Relaxed structures from a DFT study of anatase TiO2 with 1 Al for Ti and 1 Ta for Ti in 16 formula units; lowest arrangement found, stress-free

They can include metastable forms, forms that only their symmetry keeps from distorting, and reference structures, such as a clean host or a free molecule. Many lattices were held, and may come from another functional. Learned potentials proposed many of the starting structures, and made any amorphous part.

A crystal, started in the anatase structure (AlTaTi14O32), loosely relaxed in PBEsol with the lattice free:
{"group": "Pm", "cell": {"a": 7.551, "b": 7.534, "c": 9.563, "beta": 90.08}, "sites": [["Al", "1b", 0.5031, 0.5, 0.004], ["O", "1a", 0.0008, 0, 0.2083], ["O", "1a", 0.0011, 0, 0.7912], ["O", "1a", 0.2502, 0, 0.955], ["O", "1a", 0.2522, 0, 0.5403], ["O", "1a", 0.5003, 0, 0.7902], ["O", "1a", 0.5008, 0, 0.2044], ["O", "1a", 0.7513, 0, 0.5425], ["O", "1a", 0.7521, 0, 0.9557], ["O", "1b", 0.2509, 0.5, 0.9624], ["O", "1b", 0.2538, 0.5, 0.5413], ["O", "1b", 0.5022, 0.5, 0.2028], ["O", "1b", 0.5024, 0.5, 0.8014], ["O", "1b", 0.7498, 0.5, 0.544], ["O", "1b", 0.751, 0.5, 0.9612], ["O", "1b", 0.9986, 0.5, 0.2098], ["O", "1b", 0.9986, 0.5, 0.7953], ["O", "2c", 0.001, 0.2512, 0.4566], ["O", "2c", 0.0011, 0.2485, 0.0438], ["O", "2c", 0.2504, 0.2486, 0.7058], ["O", "2c", 0.2514, 0.2489, 0.2905], ["O", "2c", 0.5018, 0.2511, 0.0392], ["O", "2c", 0.5019, 0.2514, 0.4559], ["O", "2c", 0.7505, 0.2509, 0.7077], ["O", "2c", 0.7507, 0.2483, 0.2917], ["Ta", "1b", 0.2516, 0.5, 0.755], ["Ti", "1a", 0.0003, 0, 0.9988], ["Ti", "1a", 0.2509, 0, 0.7511], ["Ti", "1a", 0.5018, 0, 0.9995], ["Ti", "1a", 0.75, 0, 0.7494], ["Ti", "1b", 0.7487, 0.5, 0.7544], ["Ti", "1b", 0.9939, 0.5, 0.0077], ["Ti", "2c", 0.2548, 0.2471, 0.4913], ["Ti", "2c", 0.5029, 0.2522, 0.242], ["Ti", "2c", 0.7503, 0.251, 0.4997], ["Ti", "2c", 0.9982, 0.2478, 0.2507]]}

A crystal, started in the anatase structure (AlTaTi14O32), loosely relaxed in PBEsol with the lattice free:
{"group": "C2", "cell": {"a": 10.669, "b": 10.669, "c": 9.564, "beta": 90.03}, "sites": [["Al", "2b", 0, 0.2515, 0.5], ["O", "4c", 0, 0.0005, 0.2102], ["O", "4c", 0.0001, 0.7503, 0.2924], ["O", "4c", 0.0004, 0.251, 0.7013], ["O", "4c", 0.0005, 0.5007, 0.7927], ["O", "4c", 0.1241, 0.3753, 0.539], ["O", "4c", 0.1242, 0.6257, 0.4567], ["O", "4c", 0.1244, 0.3745, 0.9571], ["O", "4c", 0.1251, 0.1267, 0.4619], ["O", "4c", 0.1253, 0.8744, 0.5421], ["O", "4c", 0.1255, 0.1269, 0.0446], ["O", "4c", 0.1255, 0.6253, 0.0422], ["O", "4c", 0.1262, 0.8747, 0.9559], ["O", "4c", 0.2495, 0.5007, 0.2915], ["O", "4c", 0.2496, 0.5003, 0.7046], ["O", "4c", 0.2498, 0.2503, 0.2095], ["O", "4c", 0.2498, 0.751, 0.2067], ["Ta", "2a", 0, 0.0015, 0], ["Ti", "2a", 0, 0.4989, 0], ["Ti", "2b", 0, 0.748, 0.5], ["Ti", "4c", 0.1231, 0.3742, 0.7443], ["Ti", "4c", 0.1246, 0.6251, 0.2489], ["Ti", "4c", 0.1252, 0.1287, 0.2643], ["Ti", "4c", 0.1281, 0.8731, 0.7424], ["Ti", "4c", 0.2465, 0.4994, 0.5003], ["Ti", "4c", 0.2484, 0.2507, 0.9985]]}

A crystal, started in the anatase structure (AlTaTi14O32), loosely relaxed in PBEsol with the lattice free:
{"group": "P-4m2", "cell": {"a": 7.546, "c": 9.563}, "sites": [["Al", "1d", 0, 0, 0.5], ["O", "2e", 0, 0, 0.2987], ["O", "2f", 0.5, 0.5, 0.2895], ["O", "2g", 0, 0.5, 0.2955], ["O", "2g", 0, 0.5, 0.711], ["O", "4j", 0, 0.2481, 0.0427], ["O", "4j", 0, 0.2496, 0.4607], ["O", "4k", 0.2482, 0.5, 0.959], ["O", "4k", 0.2489, 0.5, 0.5454], ["O", "8l", 0.2492, 0.2502, 0.2072], ["Ta", "1c", 0.5, 0.5, 0.5], ["Ti", "2g", 0, 0.5, 0.4984], ["Ti", "4h", 0.2459, 0.2459, 0], ["Ti", "4j", 0, 0.2463, 0.2573], ["Ti", "4k", 0.2453, 0.5, 0.7584]]}

A crystal, started in the anatase structure (AlTaTi14O32), loosely relaxed in PBEsol with the lattice free:
{"group": "Pm", "cell": {"a": 7.546, "b": 7.546, "c": 9.564, "beta": 90.04}, "sites": [["Al", "1a", 0.9989, 0, 0.9996], ["O", "1a", 0.2476, 0, 0.4586], ["O", "1a", 0.2483, 0, 0.0397], ["O", "1a", 0.4992, 0, 0.2046], ["O", "1a", 0.5001, 0, 0.7899], ["O", "1a", 0.75, 0, 0.039], ["O", "1a", 0.7505, 0, 0.4559], ["O", "1a", 0.9988, 0, 0.7977], ["O", "1a", 0.9995, 0, 0.2012], ["O", "1b", 0.2484, 0.5, 0.4596], ["O", "1b", 0.2503, 0.5, 0.0405], ["O", "1b", 0.5008, 0.5, 0.7898], ["O", "1b", 0.5013, 0.5, 0.2062], ["O", "1b", 0.7479, 0.5, 0.0415], ["O", "1b", 0.7498, 0.5, 0.4561], ["O", "1b", 0.9974, 0.5, 0.2067], ["O", "1b", 0.9981, 0.5, 0.7926], ["O", "2c", 0.2489, 0.2488, 0.7085], ["O", "2c", 0.2497, 0.2475, 0.2934], ["O", "2c", 0.4992, 0.2505, 0.9551], ["O", "2c", 0.4996, 0.2495, 0.5425], ["O", "2c", 0.7491, 0.25, 0.2915], ["O", "2c", 0.7498, 0.2495, 0.7075], ["O", "2c", 0.9986, 0.2487, 0.5432], ["O", "2c", 0.9988, 0.249, 0.9594], ["Ta", "1b", 0.2494, 0.5, 0.2502], ["Ti", "1a", 0.2464, 0, 0.2405], ["Ti", "1a", 0.501, 0, 0.9998], ["Ti", "1a", 0.7525, 0, 0.2427], ["Ti", "1b", 0.5037, 0.5, 0.9916], ["Ti", "1b", 0.7494, 0.5, 0.2518], ["Ti", "1b", 0.9948, 0.5, 0.9922], ["Ti", "2c", 0.2465, 0.2435, 0.5073], ["Ti", "2c", 0.5022, 0.2475, 0.7487], ["Ti", "2c", 0.7503, 0.2474, 0.4988], ["Ti", "2c", 0.9976, 0.2451, 0.7562]]}

A crystal, started in the anatase structure (AlTaTi14O32), relaxed in PBEsol with the lattice free:
{"group": "Pmm2", "cell": {"a": 7.54, "b": 7.542, "c": 9.568}, "sites": [["Al", "1b", 0, 0.5, 0.7493], ["O", "1a", 0, 0, 0.5441], ["O", "1a", 0, 0, 0.9577], ["O", "1b", 0, 0.5, 0.5479], ["O", "1b", 0, 0.5, 0.9526], ["O", "1c", 0.5, 0, 0.5389], ["O", "1c", 0.5, 0, 0.9562], ["O", "1d", 0.5, 0.5, 0.5374], ["O", "1d", 0.5, 0.5, 0.9566], ["O", "2e", 0.2488, 0, 0.2067], ["O", "2e", 0.2514, 0, 0.7925], ["O", "2f", 0.2467, 0.5, 0.7897], ["O", "2f", 0.2477, 0.5, 0.2059], ["O", "2g", 0, 0.251, 0.7096], ["O", "2g", 0, 0.2514, 0.2914], ["O", "2h", 0.5, 0.2471, 0.7033], ["O", "2h", 0.5, 0.2496, 0.2899], ["O", "4i", 0.2492, 0.2497, 0.4559], ["O", "4i", 0.2501, 0.2499, 0.0417], ["Ta", "1d", 0.5, 0.5, 0.748], ["Ti", "1a", 0, 0, 0.7484], ["Ti", "1c", 0.5, 0, 0.7506], ["Ti", "2e", 0.2489, 0, 0.9988], ["Ti", "2f", 0.2432, 0.5, 0.0005], ["Ti", "2g", 0, 0.2531, 0.5069], ["Ti", "2h", 0.5, 0.2456, 0.4904], ["Ti", "4i", 0.2457, 0.2494, 0.249]]}

A crystal, started in the anatase structure (AlTaTi14O32), relaxed in r2SCAN+rVV10 with the lattice free:
{"group": "Pmm2", "cell": {"a": 7.547, "b": 7.551, "c": 9.537}, "sites": [["Al", "1b", 0, 0.5, 0.7494], ["O", "1a", 0, 0, 0.5439], ["O", "1a", 0, 0, 0.9583], ["O", "1b", 0, 0.5, 0.5483], ["O", "1b", 0, 0.5, 0.9521], ["O", "1c", 0.5, 0, 0.5383], ["O", "1c", 0.5, 0, 0.9566], ["O", "1d", 0.5, 0.5, 0.5369], ["O", "1d", 0.5, 0.5, 0.9569], ["O", "2e", 0.2489, 0, 0.2072], ["O", "2e", 0.2514, 0, 0.7917], ["O", "2f", 0.2465, 0.5, 0.7887], ["O", "2f", 0.2476, 0.5, 0.2062], ["O", "2g", 0, 0.2513, 0.291], ["O", "2g", 0, 0.2517, 0.7106], ["O", "2h", 0.5, 0.2474, 0.7041], ["O", "2h", 0.5, 0.2496, 0.2895], ["O", "4i", 0.2492, 0.25, 0.4566], ["O", "4i", 0.2499, 0.25, 0.041], ["Ta", "1d", 0.5, 0.5, 0.748], ["Ti", "1a", 0, 0, 0.7484], ["Ti", "1c", 0.5, 0, 0.7504], ["Ti", "2e", 0.2489, 0, 0.9988], ["Ti", "2f", 0.2428, 0.5, 0.9999], ["Ti", "2g", 0, 0.2535, 0.5076], ["Ti", "2h", 0.5, 0.2457, 0.4904], ["Ti", "4i", 0.2455, 0.2496, 0.249]]}

A crystal, started in the anatase structure (AlTaTi14O32), relaxed in LDA with the lattice free:
{"group": "Pmm2", "cell": {"a": 7.485, "b": 7.487, "c": 9.481}, "sites": [["Al", "1b", 0, 0.5, 0.7495], ["O", "1a", 0, 0, 0.5437], ["O", "1a", 0, 0, 0.958], ["O", "1b", 0, 0.5, 0.5476], ["O", "1b", 0, 0.5, 0.9533], ["O", "1c", 0.5, 0, 0.5384], ["O", "1c", 0.5, 0, 0.9565], ["O", "1d", 0.5, 0.5, 0.5365], ["O", "1d", 0.5, 0.5, 0.9574], ["O", "2e", 0.2485, 0, 0.2071], ["O", "2e", 0.2515, 0, 0.792], ["O", "2f", 0.2462, 0.5, 0.7896], ["O", "2f", 0.2476, 0.5, 0.2065], ["O", "2g", 0, 0.2512, 0.7103], ["O", "2g", 0, 0.2515, 0.2915], ["O", "2h", 0.5, 0.2469, 0.7031], ["O", "2h", 0.5, 0.2496, 0.2891], ["O", "4i", 0.2493, 0.2496, 0.4562], ["O", "4i", 0.2504, 0.2499, 0.0414], ["Ta", "1d", 0.5, 0.5, 0.748], ["Ti", "1a", 0, 0, 0.7485], ["Ti", "1c", 0.5, 0, 0.7504], ["Ti", "2e", 0.249, 0, 0.9988], ["Ti", "2f", 0.2432, 0.5, 0.0007], ["Ti", "2g", 0, 0.253, 0.5067], ["Ti", "2h", 0.5, 0.2457, 0.4903], ["Ti", "4i", 0.2459, 0.2494, 0.249]]}
